Relaxed surfaces of CdIn2SiAs4 (I-42m)

Miller indices refer to the conventional cell with roughly a = 6.1 Å, c = 11.7 Å. A slab's termination, or an adsorbate's site, needn't be the most stable one. Unless it was free, the lattice is the bulk crystal's, which may come from another functional.

A (110) slab (12 As, 3 Cd, 6 In and 3 Si atoms), relaxed in r2SCAN+rVV10 with the first 8 atoms held:
24
Lattice="7.1529 0 0 -2.1381 6.8259 0 0 0 25.1435" pbc="T T F"
Cd 0 0 11.425
As 2.438 1.055 11.425
Si 2.507 3.413 11.425
As 4.737 4.184 11.425
As 1.427 4.206 13.367
In 3.576 0 13.543
In -1.069 3.413 13.543
As 6.073 0.793 13.718
As 2.357 0.604 6.942
As 5.143 4.396 6.942
Cd 2.867 3.149 7.596
Si -1.776 6.56 7.691
As 6.05 0.81 9.114
In 3.536 0.002 9.246
In 6.07 3.451 9.246
As 1.414 4.217 9.514
Si 7.146 0.005 15.69
As 2.22 0.826 15.65
As 4.89 4.461 15.65
Cd 2.392 3.498 15.792
In -0.661 3.286 17.335
In 1.682 6.475 17.335
As 6.228 0.68 17.748
As 1.564 4.106 18.289

A (102) slab (20 As, 5 Cd, 10 In and 5 Si atoms), relaxed in r2SCAN+rVV10:
40
Lattice="5.9892 0 0 0 16.6253 0 0 0 23.0046" pbc="T T F"
As 4.649 8.293 6.876
As 4.406 12.619 7.062
As 4.383 16.287 7.218
As 4.811 3.956 7.259
Cd 3.368 6.149 7.659
In 3.347 10.317 7.766
In 3.277 1.961 7.882
Si 3.297 14.386 7.96
In 5.77 8.143 9.249
Si 5.869 4.011 9.339
As 1.252 5.932 9.272
Cd 5.808 12.271 9.373
As 1.494 14.353 9.387
In 5.902 16.452 9.421
As 1.253 2.074 9.473
As 1.455 10.192 9.569
As 4.535 3.99 11.32
In 2.861 6.047 11.342
Cd 2.961 1.84 11.502
As 4.262 8.265 11.463
Si 2.817 10.152 11.502
As 4.262 12.04 11.542
In 2.861 14.258 11.663
As 4.535 16.315 11.685
As 1.455 10.113 13.436
As 1.253 1.606 13.532
In 5.902 3.853 13.584
As 1.494 5.951 13.618
Cd 5.808 8.034 13.632
As 1.252 14.373 13.732
Si 5.869 16.294 13.666
In 5.77 12.162 13.755
Si 3.297 5.919 15.044
In 3.277 1.719 15.122
In 3.347 9.988 15.239
Cd 3.368 14.156 15.346
As 4.811 16.349 15.745
As 4.383 4.018 15.786
As 4.406 7.686 15.943
As 4.649 12.012 16.128

A (101) slab (24 As, 6 Cd, 12 In and 6 Si atoms), relaxed in r2SCAN+rVV10:
48
Lattice="5.9892 0 0 0 12.9918 0 0 0 30.3246" pbc="T T F"
As 4.857 4.736 7.739
As 1.94 10.885 7.825
Cd 0.039 12.494 8.14
In 3.211 3.216 8.856
As 1.502 6.771 8.964
In 0.349 9.079 8.984
As 4.095 0.622 9.295
Si 5.897 5.18 9.739
Si 2.923 11.611 9.857
As 1.254 3.34 10.51
As 4.312 9.781 10.476
In 2.928 7.573 11.044
In 5.921 1.173 11.201
As 4.607 5.677 11.671
As 1.538 12.133 11.7
Cd 2.947 3.772 12.52
Cd 5.93 10.178 12.562
As 1.617 8.261 13.262
As 4.561 1.827 13.356
In 5.953 6.299 13.823
In 2.939 12.807 13.825
As 1.33 4.181 14.58
As 4.302 10.685 14.569
Si 2.95 8.835 15.126
Si 5.945 2.37 15.199
As 4.325 7.023 15.744
As 1.308 0.519 15.756
In 2.959 4.906 16.502
In 5.934 11.389 16.5
As 1.567 9.378 16.969
As 4.611 2.943 17.063
Cd 2.935 1.026 17.763
Cd 5.942 7.432 17.805
As 4.532 12.063 18.624
As 1.613 5.527 18.654
In 2.926 10.032 19.123
In 5.922 3.631 19.28
As 1.318 1.423 19.848
As 4.248 7.865 19.815
Si 5.918 12.586 20.467
Si 2.902 6.025 20.586
As 1.101 10.583 21.029
In 3.344 2.126 21.34
As 4.496 4.433 21.36
In 0.216 7.988 21.469
Cd 3.034 11.702 22.184
As 4.935 0.319 22.499
As 1.863 6.469 22.586

A (001) slab (12 As, 3 Cd, 6 In and 3 Si atoms), relaxed in r2SCAN+rVV10:
24
Lattice="5.9892 0 0 0 5.9892 0 0 0 31.6734" pbc="T T F"
In 0 2.995 8.416
As 1.938 1.438 8.579
As 4.051 4.552 8.579
Cd 0 0 9.962
Si 2.995 2.995 10.073
As 4.396 1.626 11.407
As 1.594 4.364 11.407
In 2.995 0 12.929
In 0 2.995 12.975
As 1.382 1.368 14.496
As 4.608 4.621 14.496
Si 0 0 15.837
Cd 2.995 2.995 15.837
As 4.608 1.368 17.177
As 1.382 4.621 17.177
In 2.995 0 18.745
In 0 2.995 18.698
As 1.594 1.626 20.267
As 4.396 4.364 20.267
Si 2.995 2.995 21.6
Cd 0 0 21.711
As 4.051 1.438 23.094
As 1.938 4.552 23.094
In 0 2.995 23.258
